Relaxed structures from a DFT study of the gas-phase addition OsO4 + NH3 → OsO2(NH2O)(OH)

They can include metastable forms and fragments. Learned potentials proposed many of the starting structures.

A free molecule (3 H, 1 N, 4 O and 1 Os atoms, singlet), relaxed in ωB97X-D3(BJ):
9
pbc="F F F"
Os -0.92 0.759 -0.029
N 1.527 -0.232 0.725
H 2.336 -0.223 0.105
H 1.627 -1.037 1.341
O 0.433 -0.556 -0.116
O -1.717 -0.426 -1.266
H -1.115 -1.176 -1.414
O -0.444 2.18 -0.79
O -1.727 0.712 1.444
